Relaxed crystal structures

NaBaP (P-62m), relaxed in optB86b-vdW:
{"group": "P-62m", "cell": {"a": 7.883, "c": 4.656}, "sites": [["Ba", "3g", 0.5864, 0, 0.5], ["Na", "3f", 0.2421, 0, 0], ["P", "2c", "1/3", "2/3", 0], ["P", "1b", 0, 0, 0.5]]}

Na4HgP2 (R-3m), relaxed in optB86b-vdW:
{"group": "R-3m", "cell": {"a": 4.97, "c": 25.59}, "sites": [["Hg", "3a", 0, 0, 0], ["P", "6c", 0, 0, 0.094], ["Na", "6c", 0, 0, 0.2072], ["Na", "6c", 0, 0, 0.4016]]}

Na2CuP (Cmcm), relaxed in optB86b-vdW:
{"group": "Cmcm", "cell": {"a": 8.619, "b": 6.906, "c": 5.217}, "sites": [["Cu", "4a", 0, 0, 0], ["P", "4c", 0, 0.2636, 0.25], ["Na", "8g", 0.174, 0.643, 0.25]]}

Na2AuP (Cmcm), relaxed in optB86b-vdW:
{"group": "Cmcm", "cell": {"a": 8.635, "b": 6.786, "c": 5.851}, "sites": [["Au", "4a", 0, 0, 0], ["P", "4c", 0, 0.283, 0.25], ["Na", "8g", 0.18, 0.6486, 0.25]]}

KNa2Au3P2 (R-3m), relaxed in optB86b-vdW:
{"group": "R-3m", "cell": {"a": 5.871, "c": 18.642}, "sites": [["Au", "9e", 0.5, 0, 0], ["P", "6c", 0, 0, 0.2401], ["Na", "6c", 0, 0, 0.0863], ["K", "3b", 0, 0, 0.5]]}

CsNa2Au3P2 (R-3m), relaxed in optB86b-vdW:
{"group": "R-3m", "cell": {"a": 5.926, "c": 19.314}, "sites": [["Au", "9e", 0.5, 0, 0], ["P", "6c", 0, 0, 0.2439], ["Na", "6c", 0, 0, 0.0858], ["Cs", "3b", 0, 0, 0.5]]}

RbNa2Ag3P2 (R-3m), relaxed in optB86b-vdW:
{"group": "R-3m", "cell": {"a": 5.714, "c": 19.904}, "sites": [["Ag", "9e", 0.5, 0, 0], ["P", "6c", 0, 0, 0.2413], ["Na", "6c", 0, 0, 0.0917], ["Rb", "3b", 0, 0, 0.5]]}

CsNa2Ag3P2 (R-3m), relaxed in optB86b-vdW:
{"group": "R-3m", "cell": {"a": 5.771, "c": 20.225}, "sites": [["Ag", "9e", 0.5, 0, 0], ["P", "6c", 0, 0, 0.2434], ["Na", "6c", 0, 0, 0.0908], ["Cs", "3b", 0, 0, 0.5]]}

NaZnP (P4/nmm), relaxed in optB86b-vdW:
{"group": "P4/nmm", "origin": 2, "cell": {"a": 4.033, "c": 6.869}, "sites": [["Zn", "2a", 0.75, 0.25, 0], ["P", "2c", 0.25, 0.25, 0.2144], ["Na", "2c", 0.25, 0.25, 0.6446]]}

CsNa2Ag3P2 (R-3m), relaxed in r2SCAN:
{"group": "R-3m", "cell": {"a": 5.78, "c": 20.453}, "sites": [["Ag", "9e", 0.5, 0, 0], ["P", "6c", 0, 0, 0.2451], ["Na", "6c", 0, 0, 0.0923], ["Cs", "3b", 0, 0, 0.5]]}
